Relaxed structures from a DFT study of Al on Hf's site in a stack of amorphous HfO2 between TaN(001) electrodes

They can include metastable forms and reference structures, such as a clean host or a free molecule. Learned potentials proposed many of the starting structures, and made any amorphous part.

A periodic cell (AlHf56N65O114Ta65), relaxed in r2SCAN:
301
Lattice="11.2093 0 0 0 11.2093 0 0.0931 0.4669 27.5963" pbc="T T T"
Ta 7.053 1.613 0.028
Ta 8.598 4.015 0
N 10.972 4.533 0.014
N 8.415 6.285 0.047
Ta 10.515 6.94 0.045
Ta 8.219 8.536 0.03
Ta 3 0.724 0.135
Ta 4.714 3.134 0.131
Ta 1.964 4.81 0.145
Ta 6.338 5.641 0.07
N 5.789 8.049 0.138
Ta 1.004 9.319 0.06
Ta 9.779 10.895 0.061
N 0.711 0.258 0.193
N 9.301 1.944 0.195
Ta 0.33 2.373 0.21
Ta 3.567 7.526 0.191
N 3.283 9.762 0.244
Ta 5.382 10.426 0.178
N 7.599 10.652 0.184
Ta 1.593 7.225 2
N 7.929 8.344 2.05
Ta 2.319 2.94 2.117
N 8.87 4.22 2.077
Ta 3.98 5.483 2.07
N 2.715 0.81 2.24
Ta 4.975 1.133 2.224
Ta 6.721 3.683 2.153
N 6.215 5.855 2.206
Ta 8.424 6.281 2.244
N 10.633 6.716 2.199
Ta 10.122 8.904 2.173
N 9.68 11.173 2.246
Ta 9.176 2.127 2.313
N 0.191 2.312 2.32
N 4.508 3.32 2.294
N 1.19 9.262 2.296
N 5.534 10.176 2.252
Ta 0.627 0.103 2.409
N 7.149 1.458 2.414
Ta 10.965 4.537 2.401
N 1.851 5.105 2.387
N 3.692 7.682 2.407
Ta 5.846 8.017 2.444
Ta 3.343 9.874 2.424
Ta 7.67 10.472 2.379
Ta 8.979 4.147 4.334
N 4.188 5.3 4.286
Ta 7.968 8.472 4.283
Ta 2.813 0.533 4.379
Ta 0.189 2.597 4.403
N 6.788 3.869 4.354
Ta 6.212 6.004 4.415
Ta 10.516 6.625 4.375
N 1.525 7.218 4.355
Ta 5.403 10.142 4.422
Ta 9.869 10.951 4.449
N 4.911 1.048 4.54
N 9.263 1.887 4.498
N 2.389 2.869 4.46
N 10.156 8.79 4.487
Ta 1.071 9.442 4.504
N 0.684 0.47 4.596
Ta 7.024 1.628 4.647
Ta 4.728 3.198 4.566
Ta 2.078 5.084 4.561
N 8.378 6.298 4.573
Ta 3.782 7.479 4.559
N 7.59 10.645 4.637
N 11.129 4.652 4.69
N 5.856 8.114 4.746
N 3.269 9.623 4.682
N 8.027 8.415 6.367
N 2.882 0.787 6.554
N 0.119 2.42 6.62
Ta 6.77 3.59 6.616
N 8.848 4.239 6.551
N 1.882 4.875 6.642
Ta 4.007 5.546 6.583
N 6.243 5.784 6.621
N 10.631 6.747 6.57
Ta 1.651 7.043 6.644
N 1 9.199 6.616
Ta 9.139 2.092 6.668
N 4.474 3.38 6.664
N 9.751 11.061 6.723
Ta 0.767 0.24 6.792
N 7.177 1.265 6.803
Ta 8.383 6.37 6.829
N 3.733 7.758 6.758
N 5.417 10.204 6.774
Ta 4.999 1.184 6.889
Ta 2.294 2.785 6.87
Ta 5.972 8.033 6.906
Ta 3.127 9.858 6.856
Ta 10.94 4.638 6.953
Ta 10.037 8.832 6.954
Ta 7.663 10.381 7.072
N 9.321 2.048 8.738
Ta 2.918 0.683 8.834
Ta 0.316 2.414 8.824
Ta 4.745 3.178 8.79
Ta 1.965 5.136 8.772
N 4.145 5.424 8.758
Ta 10.569 6.677 8.81
N 1.602 7.204 8.771
Ta 1.039 9.368 8.759
Ta 7.056 1.698 8.92
N 6.807 3.806 8.854
Ta 8.945 4.284 8.877
Ta 6.371 5.935 8.871
Ta 3.967 7.589 8.873
N 0.726 0.327 9.004
Ta 5.517 9.939 9.006
Ta 9.818 11.037 8.958
N 2.54 2.894 9.079
N 3.287 9.702 9.078
N 5.041 0.935 9.165
N 11.145 4.551 9.197
Ta 8.097 8.39 9.233
N 7.615 10.75 9.215
N 8.486 6.371 9.714
N 6.075 7.941 9.768
N 9.236 9.157 10.676
O 7.031 1.506 10.923
O 1.99 4.998 10.916
O 10.905 6.761 10.945
O 3.552 7.586 10.941
O 0.946 9.274 10.89
O 9.873 0.555 11.022
O 3.063 0.737 10.981
O 0.466 2.671 10.981
O 4.645 3.087 11.047
O 9.141 4.139 10.973
O 6.111 5.584 11.087
O 4.956 9.936 11.16
Hf 2.572 2.844 11.258
Hf 8.159 10.834 11.373
Hf 11.008 4.786 11.456
Al 10.714 8.43 11.532
Hf 2.838 9.734 11.456
Hf 5.203 0.917 11.604
Hf 8.033 5.759 11.678
Hf 5.479 7.734 11.797
Hf 2.691 6.304 12.435
Hf 10.862 1.5 12.538
O 7.38 7.508 12.641
O 6.562 11.109 12.707
Hf 5.28 4.212 12.782
O 4.605 6.16 12.903
O 2.389 8.26 12.943
O 1.853 1.931 12.97
O 3.065 4.162 13.007
O 7.281 4.279 13.146
O 9.555 5.595 13.068
O 8.948 1.789 13.31
O 10.816 3.516 13.258
O 0.945 5.616 13.275
O 10.662 8.155 13.344
O 3.213 10.633 13.259
O 0.205 10.967 13.285
O 5.055 2.137 13.383
O 8.682 10.039 13.385
O 5.23 8.603 13.711
Hf 8.926 3.708 14.17
Hf 7.629 0.488 14.312
Hf 1.509 3.636 14.278
Hf 7.217 8.472 14.459
Hf 10.428 9.808 14.549
Hf 10.815 6.464 14.562
Hf 3.409 8.833 14.616
Hf 2.261 0.605 14.656
O 0.431 1.808 14.817
O 5.266 4.309 14.976
O 2.928 6.922 15.092
O 1.633 9.899 15.188
O 7.044 2.104 15.313
O 6.574 10.197 15.317
O 2.868 2.715 15.426
O 4.145 0.4 15.485
Hf 4.902 2.337 15.487
O 9.205 11.444 15.524
O 9.414 5.326 15.55
O 6.701 6.994 15.626
O 8.93 8.719 15.715
O 0.772 4.938 15.767
O 0.451 7.619 16.001
O 9.385 2.845 16.09
Hf 5.939 5.458 16.495
Hf 10.853 1.302 16.557
O 10.882 10.357 16.574
O 3.608 9.282 16.714
Hf 2.134 6.168 16.778
O 1.671 0.89 16.983
Hf 5.388 10.605 16.978
Hf 1.224 9.23 17.143
O 5.657 1.457 17.224
O 4.089 5.704 17.187
O 7.037 3.927 17.262
Hf 10.115 4.522 17.317
Hf 7.749 1.894 17.363
O 0.309 3.034 17.549
Hf 9.015 9.821 17.462
O 7.35 10.971 17.655
O 9.518 0.746 18.072
O 4.098 3.152 18.122
O 2.172 7.633 18.079
Hf 2.073 2.429 18.278
O 5.624 8.902 18.252
O 8.786 5.631 18.434
O 11.238 5.952 18.457
O 10.736 8.766 18.488
O 2.217 4.729 18.593
O 9.168 3.173 18.66
O 6.146 5.819 18.712
O 8.192 8.352 18.657
O 4.317 11.066 18.7
Hf 3.68 8.958 18.878
O 1.87 10.007 18.969
Hf 4.216 5.034 19.232
Hf 4.93 1.636 19.317
O 6.888 2.31 19.282
Hf 7.477 4.332 19.356
Hf 9.701 7.192 19.389
O 0.766 1.575 19.642
O 4.173 7.138 19.602
Hf 6.41 7.726 19.713
Hf 9.963 1.597 19.901
O 3.08 2.121 20.165
Hf 1.25 5.672 20.154
O 10.372 10.814 20.357
Hf 0.765 9.654 20.549
O 5.441 3.969 20.635
O 7.973 6.665 20.745
O 8.346 0.741 20.763
O 1.63 7.667 20.89
O 0.725 3.939 20.979
O 3.168 5.36 21.038
O 10.583 6.02 21.018
O 4.183 9.247 20.956
O 7.052 9.283 21.006
O 5.529 0.864 21.1
O 8.369 3.585 21.073
O 10.204 8.542 21.097
O 5.595 6.893 21.511
Hf 1.55 1.985 21.558
Hf 8.838 10.184 21.655
Hf 7.147 1.913 21.842
O 10.615 2.062 21.834
Hf 3.546 7.425 21.835
O 1.657 10.976 21.801
Hf 10.071 4.203 22.023
Hf 5.569 10.261 22.13
Hf 4.566 4.274 22.545
Hf 7.214 6.911 22.69
O 2.873 3.102 22.815
Hf 10.439 7.324 22.753
O 7.161 11.29 22.905
O 9.132 5.786 23.134
O 8.692 8.463 23.169
O 9.833 11.07 23.187
O 5.819 2.617 23.277
O 6.466 5.086 23.337
O 2.64 8.686 23.313
O 8.652 2.703 23.412
O 3.885 6.043 23.375
O 5.909 8.563 23.443
O 4.226 11.143 23.425
O 11.139 3.783 23.642
O 0.775 6.377 23.61
O 1.194 1.363 23.673
Hf 2.318 10.721 23.823
O 11.208 8.893 23.864
Hf 10.365 1.71 24.044
Hf 7.375 3.788 24.706
Hf 2.272 2.934 24.833
Hf 9.562 9.762 24.808
Hf 5.253 1.222 24.885
O 4.233 3.778 24.908
Hf 1.504 7.884 24.999
Hf 11.073 5.056 25.258
O 3.077 1.171 25.37
Hf 4.204 5.785 25.395
O 7.12 1.906 25.493
Hf 5.827 8.615 25.468
O 9.845 0.492 25.604
O 9.105 4.461 25.561
O 2.007 5.172 25.56
O 6.121 6.569 25.556
O 10.748 7.01 25.632
O 3.718 7.838 25.596
O 7.828 9.02 25.621
O 1.654 9.889 25.56
O 0.372 2.855 25.741
O 5.508 10.591 25.695
N 6.65 4.158 26.689
N 10.341 9.392 26.716
N 5.038 1.664 26.902
N 1.596 7.52 27.309
N 2.614 3.24 27.403
N 4.221 5.77 27.495

A periodic cell (AlHf56N65O114Ta65), relaxed in r2SCAN:
301
Lattice="11.2093 0 0 0 11.2093 0 0.0931 0.4669 27.5963" pbc="T T T"
Ta 7.057 1.596 0.014
Ta 8.593 4.008 0.019
N 10.972 4.521 0.025
Ta 10.51 6.918 0.044
Ta 8.214 8.515 0.017
Ta 3.016 0.704 0.125
Ta 4.698 3.132 0.091
Ta 6.329 5.613 0.067
N 8.405 6.28 0.061
N 5.798 8.036 0.141
Ta 0.974 9.311 0.053
Ta 9.758 10.887 0.068
N 0.701 0.24 0.22
N 9.304 1.923 0.211
Ta 0.334 2.357 0.218
Ta 1.963 4.809 0.155
Ta 3.563 7.535 0.206
N 3.259 9.745 0.237
Ta 5.411 10.388 0.194
N 7.589 10.636 0.176
Ta 1.607 7.195 2.03
Ta 4.993 1.157 2.147
Ta 2.304 2.904 2.11
N 8.837 4.22 2.114
Ta 3.978 5.481 2.08
N 7.935 8.392 2.05
Ta 10.111 8.871 2.129
N 2.783 0.8 2.244
Ta 6.698 3.651 2.152
N 6.223 5.815 2.203
N 10.642 6.678 2.194
Ta 9.169 2.105 2.312
N 0.177 2.291 2.343
N 4.496 3.309 2.296
Ta 8.416 6.322 2.267
N 1.104 9.23 2.281
N 5.372 10.147 2.314
N 9.683 11.079 2.286
N 7.131 1.471 2.426
Ta 10.942 4.501 2.412
N 1.841 5.06 2.399
N 3.709 7.676 2.432
Ta 5.871 7.965 2.442
Ta 3.21 9.846 2.4
Ta 7.532 10.488 2.403
Ta 0.696 0.123 2.45
N 4.159 5.283 4.309
Ta 7.937 8.453 4.304
Ta 2.745 0.524 4.396
N 4.873 1.111 4.376
Ta 0.155 2.593 4.434
N 6.703 3.772 4.378
Ta 8.937 4.125 4.367
Ta 6.181 5.983 4.412
Ta 10.459 6.627 4.37
N 1.493 7.22 4.36
N 10.124 8.802 4.444
N 9.252 1.87 4.493
N 2.362 2.859 4.478
Ta 1.051 9.424 4.51
Ta 5.51 10.242 4.479
Ta 9.872 10.95 4.48
Ta 2.055 5.109 4.582
N 8.333 6.279 4.607
Ta 3.749 7.452 4.572
N 3.309 9.631 4.624
N 0.653 0.454 4.666
Ta 7.046 1.53 4.68
Ta 4.612 3.2 4.655
N 11.102 4.66 4.681
N 5.797 8.13 4.733
N 7.669 10.624 4.694
N 8 8.379 6.386
N 2.923 0.73 6.603
N 8.793 4.254 6.603
Ta 4.009 5.551 6.624
N 6.238 5.768 6.647
N 10.577 6.765 6.56
Ta 1.603 7.025 6.637
N 0.982 9.209 6.622
Ta 5.056 1.199 6.671
Ta 9.143 2.084 6.658
N 0.129 2.44 6.659
Ta 6.739 3.565 6.687
N 1.884 4.84 6.672
N 9.748 11.074 6.695
N 4.47 3.393 6.769
N 3.682 7.743 6.765
Ta 3.103 9.823 6.801
N 5.421 10.212 6.764
Ta 0.744 0.275 6.868
N 7.211 1.273 6.87
Ta 2.321 2.731 6.883
Ta 10.913 4.633 6.945
Ta 5.925 8.034 6.897
Ta 8.355 6.377 6.952
Ta 10.016 8.859 6.983
Ta 7.659 10.356 7.088
N 9.277 2.03 8.792
Ta 1.926 5.135 8.807
N 4.096 5.414 8.809
Ta 10.511 6.617 8.793
N 1.558 7.177 8.774
Ta 1.03 9.274 8.76
Ta 2.826 0.695 8.869
N 4.944 0.985 8.873
Ta 6.963 1.663 8.949
Ta 0.317 2.336 8.883
Ta 4.673 3.188 8.867
N 6.777 3.789 8.861
Ta 9.003 4.124 8.918
Ta 6.234 5.943 8.9
Ta 3.922 7.604 8.917
Ta 9.87 11.191 8.903
N 3.251 9.721 9.018
Ta 5.437 9.938 9.009
N 0.742 0.211 9.147
N 2.477 2.9 9.13
N 11.146 4.48 9.186
Ta 8.052 8.408 9.208
N 7.616 10.714 9.208
N 8.396 6.24 9.314
N 6.037 7.979 9.774
O 0.83 8.984 10.801
O 6.772 1.32 10.945
O 1.954 5.108 10.918
O 10.544 6.586 10.948
O 3.579 7.463 10.915
N 8.922 8.898 10.917
O 9.835 0.483 10.953
O 3.057 0.796 11.012
O 0.371 2.548 11.022
O 4.607 3.134 11.042
O 9.136 4.135 10.978
O 6.226 5.626 11.03
O 4.842 9.947 11.194
Hf 8.134 10.775 11.346
Hf 2.461 2.99 11.409
Al 10.565 8.274 11.484
Hf 11.117 4.64 11.65
Hf 8.18 5.846 11.578
Hf 2.425 10.011 11.643
Hf 5.447 7.849 11.809
Hf 5.062 0.759 11.919
Hf 2.74 6.379 12.458
Hf 10.823 1.337 12.573
Hf 5.324 4.261 12.72
O 7.351 7.477 12.726
O 0.749 10.761 12.669
O 6.662 10.888 12.829
O 4.685 6.221 12.876
O 2.475 8.379 12.934
O 3.201 4.281 13.045
O 1.833 1.956 13.135
O 7.302 4.438 13.09
O 9.59 5.534 13.12
O 8.856 1.928 13.255
O 0.943 5.741 13.297
O 10.735 8.161 13.269
O 9.263 10.671 13.31
O 3.438 10.788 13.325
O 5.051 2.133 13.459
O 10.819 3.383 13.466
O 5.248 8.634 13.784
Hf 1.554 3.809 14.142
Hf 8.882 3.77 14.178
Hf 7.718 0.575 14.31
Hf 10.809 9.874 14.342
Hf 7.189 8.374 14.538
O 0.095 0.91 14.631
Hf 10.755 6.543 14.622
Hf 2.346 0.69 14.715
Hf 3.466 8.852 14.664
O 5.289 4.344 14.987
O 2.974 6.933 15.053
O 1.67 9.934 15.116
O 7.039 2.195 15.272
O 9.07 8.732 15.397
O 6.715 10.155 15.431
O 2.79 2.702 15.453
O 4.213 0.465 15.598
Hf 4.909 2.411 15.615
O 9.358 5.405 15.622
O 0.725 5.058 15.759
O 6.7 7.026 15.794
O 8.835 0.407 15.944
O 9.472 2.873 16.04
O 0.53 7.711 15.958
O 10.788 10.33 16.382
Hf 10.802 1.273 16.532
Hf 5.938 5.427 16.532
O 3.627 9.322 16.714
Hf 2.124 6.24 16.753
O 1.619 0.787 16.938
Hf 5.467 10.602 17.019
O 4.087 5.74 17.198
Hf 1.157 9.349 17.16
O 5.779 1.44 17.251
Hf 7.826 1.806 17.323
O 7.051 3.879 17.279
Hf 10.169 4.521 17.281
Hf 8.959 9.806 17.306
O 0.398 3.028 17.386
O 4.149 3.12 17.947
O 7.357 10.934 17.901
O 2.145 7.72 18.048
O 9.699 0.613 18.143
Hf 2.121 2.423 18.171
O 10.638 8.816 18.342
O 5.607 8.899 18.263
O 0.074 6 18.425
O 8.857 5.566 18.48
O 8.156 8.253 18.517
O 9.228 3.089 18.602
O 2.236 4.72 18.581
O 6.168 5.79 18.726
O 4.297 11.097 18.691
Hf 3.665 8.972 18.864
O 1.833 10.021 19.027
Hf 4.215 5.045 19.225
Hf 4.97 1.65 19.293
O 6.933 2.276 19.347
Hf 7.51 4.282 19.322
Hf 9.708 7.225 19.336
O 0.834 1.668 19.604
O 4.159 7.132 19.581
Hf 6.433 7.719 19.678
Hf 10.033 1.576 19.902
O 3.139 2.253 20.098
Hf 1.265 5.688 20.138
O 10.505 10.841 20.479
O 5.459 3.958 20.611
O 8.017 6.727 20.739
Hf 0.871 9.683 20.69
O 8.408 0.732 20.764
O 1.659 7.655 20.903
O 4.179 9.243 20.949
O 8.423 3.58 21.046
O 0.771 3.972 21.006
O 3.193 5.364 21.035
O 10.597 6.017 20.988
O 10.247 8.542 21.045
O 7.076 9.284 20.972
O 5.521 0.857 21.085
Hf 1.618 2.052 21.534
O 5.611 6.87 21.485
Hf 8.878 10.183 21.645
Hf 7.16 1.908 21.775
O 10.685 2.075 21.834
Hf 3.574 7.42 21.832
O 1.784 11.059 21.828
Hf 10.103 4.204 22.016
Hf 5.596 10.257 22.103
Hf 4.624 4.287 22.513
Hf 7.239 6.921 22.656
Hf 10.452 7.317 22.711
O 2.934 3.12 22.836
O 7.179 11.287 22.87
O 9.152 5.788 23.123
O 8.713 8.471 23.14
O 9.844 11.078 23.195
O 5.853 2.626 23.262
O 6.497 5.09 23.322
O 2.642 8.71 23.304
O 8.689 2.713 23.397
O 3.911 6.034 23.378
O 5.918 8.549 23.426
O 4.282 11.139 23.435
O 0.785 6.388 23.598
O 1.228 1.394 23.685
O 11.162 3.793 23.651
O 11.21 8.893 23.826
Hf 2.369 10.773 23.86
Hf 10.392 1.713 24.041
Hf 7.398 3.778 24.684
Hf 9.569 9.759 24.797
Hf 5.287 1.212 24.882
Hf 2.288 2.939 24.856
O 4.267 3.751 25.005
Hf 1.505 7.897 24.971
Hf 11.073 5.055 25.26
O 3.096 1.152 25.367
Hf 4.19 5.779 25.4
O 7.147 1.892 25.482
Hf 5.825 8.602 25.452
O 9.868 0.485 25.609
O 9.113 4.461 25.572
O 2.012 5.167 25.56
O 6.107 6.555 25.566
O 10.763 7.013 25.629
O 3.709 7.84 25.601
O 7.829 9.012 25.602
O 1.631 9.894 25.554
O 5.507 10.572 25.704
O 0.378 2.85 25.75
N 6.674 4.136 26.681
N 10.329 9.377 26.712
N 5.056 1.631 26.906
N 1.592 7.52 27.333
N 2.606 3.226 27.389
N 4.213 5.781 27.507

A periodic cell (AlHf56N65O114Ta65), relaxed in r2SCAN:
301
Lattice="11.2093 0 0 0 11.2093 0 0.0931 0.4669 27.5963" pbc="T T T"
Ta 7.076 1.622 0.029
Ta 8.627 4.029 0.002
N 11.004 4.54 0.04
Ta 4.732 3.15 0.14
Ta 6.371 5.644 0.069
N 8.445 6.293 0.067
Ta 10.555 6.946 0.071
N 5.819 8.059 0.146
Ta 8.251 8.548 0.053
Ta 1.026 9.336 0.077
Ta 9.806 10.914 0.077
N 0.744 0.27 0.193
Ta 3.017 0.741 0.152
N 9.333 1.96 0.21
Ta 0.378 2.394 0.225
Ta 1.99 4.835 0.163
Ta 3.584 7.542 0.208
Ta 5.41 10.433 0.179
N 7.622 10.657 0.186
N 3.315 9.773 0.254
Ta 1.618 7.22 2.043
Ta 2.352 2.947 2.132
N 8.916 4.23 2.086
Ta 4.001 5.501 2.082
N 7.989 8.349 2.076
Ta 5.014 1.167 2.186
Ta 6.75 3.707 2.165
N 6.221 5.872 2.187
Ta 10.159 8.927 2.184
N 2.745 0.822 2.276
Ta 9.184 2.149 2.317
N 0.213 2.353 2.34
N 4.543 3.344 2.315
Ta 8.422 6.266 2.265
N 10.634 6.744 2.251
N 1.233 9.28 2.298
N 5.571 10.201 2.266
N 9.697 11.213 2.251
Ta 0.625 0.122 2.412
N 7.163 1.493 2.422
N 1.877 5.099 2.431
N 3.725 7.702 2.412
Ta 5.886 8.034 2.445
Ta 7.704 10.497 2.39
Ta 10.987 4.568 2.454
Ta 3.38 9.907 2.45
N 4.222 5.376 4.306
Ta 7.981 8.511 4.3
Ta 2.884 0.598 4.43
N 4.973 1.194 4.433
Ta 0.181 2.629 4.438
N 6.764 3.842 4.37
Ta 8.975 4.174 4.37
Ta 6.288 6.042 4.397
Ta 10.538 6.654 4.418
N 1.539 7.246 4.386
N 9.293 1.904 4.507
N 2.404 2.91 4.484
N 10.165 8.796 4.521
Ta 1.054 9.471 4.498
Ta 5.367 10.242 4.459
Ta 9.878 10.972 4.455
N 0.732 0.497 4.587
Ta 2.105 5.142 4.626
N 8.426 6.338 4.596
Ta 3.805 7.515 4.568
N 7.592 10.681 4.641
Ta 7.105 1.636 4.689
Ta 4.658 3.306 4.657
N 11.142 4.689 4.735
N 5.86 8.173 4.743
N 3.226 9.63 4.651
N 8.049 8.423 6.374
N 2.98 0.881 6.585
N 0.174 2.388 6.621
N 8.806 4.3 6.589
Ta 4.044 5.602 6.629
N 6.277 5.841 6.606
N 1.037 9.212 6.621
Ta 5.111 1.312 6.726
Ta 9.223 2.16 6.68
Ta 6.743 3.65 6.667
N 1.887 4.919 6.703
N 10.668 6.759 6.7
Ta 1.69 7.087 6.689
N 3.739 7.83 6.739
N 5.388 10.294 6.687
N 9.77 11.109 6.7
Ta 0.841 0.247 6.779
N 7.273 1.344 6.815
N 4.448 3.462 6.765
Ta 3.147 9.95 6.782
Ta 2.29 2.841 6.934
Ta 5.959 8.072 6.903
Ta 10.074 8.89 6.92
Ta 10.941 4.57 6.997
Ta 8.413 6.416 6.991
Ta 7.617 10.414 7.012
Ta 2.805 0.78 8.823
N 9.304 2.038 8.821
Ta 4.739 3.273 8.84
Ta 2.01 5.174 8.827
N 4.18 5.501 8.838
N 1.654 7.277 8.82
Ta 0.992 9.365 8.801
N 4.992 1.078 8.948
Ta 7.095 1.753 8.891
Ta 0.245 2.588 8.867
N 6.829 3.861 8.878
Ta 9.034 4.213 8.946
Ta 6.346 6.015 8.879
Ta 3.959 7.679 8.876
Ta 5.486 10.101 8.899
Ta 9.874 11.076 8.89
N 0.685 0.401 8.985
Ta 10.655 6.979 8.968
N 3.236 9.79 8.969
N 2.506 2.984 9.158
Ta 8.023 8.537 9.182
N 10.118 9.012 9.229
N 7.644 10.745 9.177
N 11.155 4.811 9.256
N 8.566 6.402 9.268
N 5.983 8.073 9.606
O 1.193 9.336 10.793
O 6.949 1.473 10.886
O 9.722 0.316 10.98
O 3.059 0.789 10.978
O 0.319 2.583 10.981
O 9.152 4.294 10.981
O 2.047 5.156 10.954
O 6.549 5.861 10.974
O 3.7 7.745 11.037
O 5.046 10.194 10.987
O 4.659 3.148 11.079
O 10.752 7.003 11.158
Hf 7.907 10.802 11.34
Hf 2.441 2.963 11.392
Hf 3.047 9.796 11.423
Hf 8.525 6.205 11.467
Hf 11.169 4.695 11.642
Hf 5.102 1.07 11.66
Hf 5.75 7.651 11.704
Al 0.306 8.588 12.146
Hf 10.816 1.254 12.496
Hf 2.81 6.321 12.51
O 4.767 6.068 12.698
O 11.213 10.386 12.749
O 6.422 11.17 12.739
Hf 5.333 4.12 12.923
O 7.504 7.38 12.862
O 2.076 8.254 12.867
O 1.741 1.799 13.064
O 3.162 4.208 13.081
O 9.636 5.492 13.119
O 7.268 4.163 13.232
O 8.909 1.649 13.296
O 0.968 5.66 13.318
O 3.243 10.567 13.293
O 10.791 3.296 13.399
O 8.538 10.044 13.377
O 4.936 2.114 13.463
O 10.632 8.117 13.649
O 5.161 8.521 13.595
Hf 1.509 3.693 14.112
Hf 8.909 3.665 14.145
Hf 7.487 0.508 14.316
Hf 7.16 8.424 14.524
Hf 10.27 9.947 14.514
O 11.257 0.81 14.608
Hf 3.374 8.779 14.6
Hf 2.275 0.565 14.721
Hf 10.78 6.385 14.663
O 2.969 6.807 14.903
O 5.208 4.272 15.07
O 1.62 9.829 15.172
O 6.459 10.163 15.319
O 6.911 2.067 15.379
O 2.708 2.613 15.403
O 4.116 0.398 15.61
O 9.333 5.266 15.613
Hf 4.777 2.349 15.739
O 8.887 8.678 15.705
O 8.903 11.38 15.737
O 0.757 4.892 15.767
O 6.604 7.023 15.751
O 9.376 2.745 16.053
O 0.573 7.467 16.094
Hf 10.76 1.192 16.522
Hf 5.958 5.412 16.549
O 3.627 9.151 16.645
O 10.795 10.25 16.551
Hf 2.15 6.116 16.713
O 1.578 0.807 16.905
Hf 5.384 10.504 17.016
Hf 1.149 9.145 17.126
O 4.104 5.683 17.203
O 5.693 1.332 17.314
O 6.993 3.809 17.317
Hf 10.08 4.436 17.327
Hf 7.747 1.751 17.353
O 0.274 2.946 17.461
Hf 8.964 9.731 17.475
O 7.306 10.845 17.795
O 4.054 2.995 17.856
O 9.552 0.633 18.097
O 2.176 7.55 18.082
Hf 2.036 2.375 18.181
O 5.577 8.825 18.286
O 8.763 5.528 18.482
O 11.197 5.859 18.478
O 10.68 8.674 18.475
O 9.14 3.054 18.641
O 2.219 4.661 18.56
O 6.139 5.757 18.742
O 8.143 8.23 18.654
O 4.219 10.993 18.695
Hf 3.635 8.872 18.877
O 1.822 9.922 18.949
Hf 4.187 5.011 19.239
Hf 4.882 1.553 19.29
O 6.857 2.208 19.358
Hf 7.437 4.227 19.358
Hf 9.666 7.116 19.412
O 0.783 1.528 19.609
O 4.16 7.056 19.626
Hf 6.395 7.672 19.744
Hf 9.982 1.538 19.904
O 3.079 2.208 20.07
Hf 1.229 5.625 20.13
O 10.39 10.766 20.39
O 5.421 3.926 20.613
Hf 0.775 9.61 20.575
O 8.368 0.695 20.774
O 7.973 6.652 20.797
O 1.622 7.618 20.888
O 4.17 9.18 20.946
O 0.705 3.893 20.952
O 3.144 5.31 21.041
O 10.584 5.978 21.044
O 7.047 9.244 21.012
O 5.461 0.791 21.076
O 8.369 3.535 21.068
O 10.202 8.499 21.105
Hf 1.562 1.967 21.521
O 5.582 6.849 21.545
Hf 8.835 10.142 21.672
Hf 7.087 1.862 21.753
O 10.643 2.016 21.83
Hf 3.523 7.373 21.845
O 1.69 10.96 21.785
Hf 10.061 4.156 22.039
Hf 5.554 10.202 22.138
Hf 4.571 4.248 22.558
Hf 7.21 6.886 22.72
O 2.886 3.056 22.782
Hf 10.434 7.292 22.763
O 7.132 11.267 22.871
O 9.136 5.75 23.163
O 8.699 8.437 23.191
O 9.82 11.047 23.202
O 5.836 2.586 23.251
O 2.639 8.659 23.312
O 8.707 2.716 23.411
O 6.466 5.057 23.353
O 3.873 6.015 23.386
O 4.233 11.114 23.439
O 5.92 8.544 23.461
O 11.186 3.765 23.636
O 0.778 6.358 23.625
O 1.208 1.338 23.67
Hf 2.327 10.705 23.826
O 11.221 8.87 23.866
Hf 10.382 1.685 24.041
Hf 7.417 3.77 24.695
Hf 2.283 2.915 24.81
Hf 9.588 9.746 24.827
Hf 5.271 1.215 24.883
O 4.228 3.774 24.859
Hf 1.522 7.861 25.006
Hf 11.102 5.046 25.256
O 3.093 1.172 25.37
Hf 4.226 5.777 25.408
O 7.139 1.902 25.485
Hf 5.853 8.614 25.49
O 9.874 0.487 25.613
O 9.138 4.458 25.574
O 2.033 5.225 25.583
O 6.146 6.57 25.555
O 3.743 7.836 25.61
O 7.856 9.016 25.64
O 1.675 9.871 25.566
O 10.782 7.005 25.662
O 5.54 10.595 25.694
O 0.406 2.874 25.752
N 6.677 4.161 26.683
N 10.37 9.395 26.736
N 5.056 1.669 26.908
N 1.622 7.54 27.346
N 2.643 3.263 27.397
N 4.252 5.795 27.51
